Relaxed surfaces of PbBi2Te4 (R-3m)

Miller indices refer to the conventional cell with roughly a = 4.5 Å, c = 43.7 Å. A slab's termination, or an adsorbate's site, needn't be the most stable one. Unless it was free, the lattice is the bulk crystal's, which may come from another functional.

A (0001) slab (2 Bi, 1 Pb and 4 Te atoms), relaxed in r2SCAN+rVV10:
7
Lattice="4.3753 0 0 -2.1876 3.7891 0 0 0 25.5822" pbc="T T F"
Te 0 0 7.058
Bi 0 2.526 8.76
Te 2.188 1.263 10.818
Pb 0 0 12.791
Te 0 2.526 14.765
Bi 2.188 1.263 16.822
Te 0 0 18.524

A (0001) slab (4 Bi, 2 Pb and 8 Te atoms), relaxed in r2SCAN+rVV10 with the first 8 atoms held:
14
Lattice="4.3753 0 0 -2.1876 3.7891 0 0 0 39.18" pbc="T T F"
Pb 0 0 12.791
Te 0 2.526 14.699
Bi 2.188 1.263 16.678
Te 0 0 18.352
Te 0 2.526 20.828
Bi 2.188 1.263 22.502
Te 0 0 24.481
Pb 0 2.526 26.389
Te 0 0 7.058
Bi 0 2.526 8.76
Te 2.188 1.263 10.818
Te 2.188 1.263 28.362
Bi 0 0 30.42
Te 0 2.526 32.122
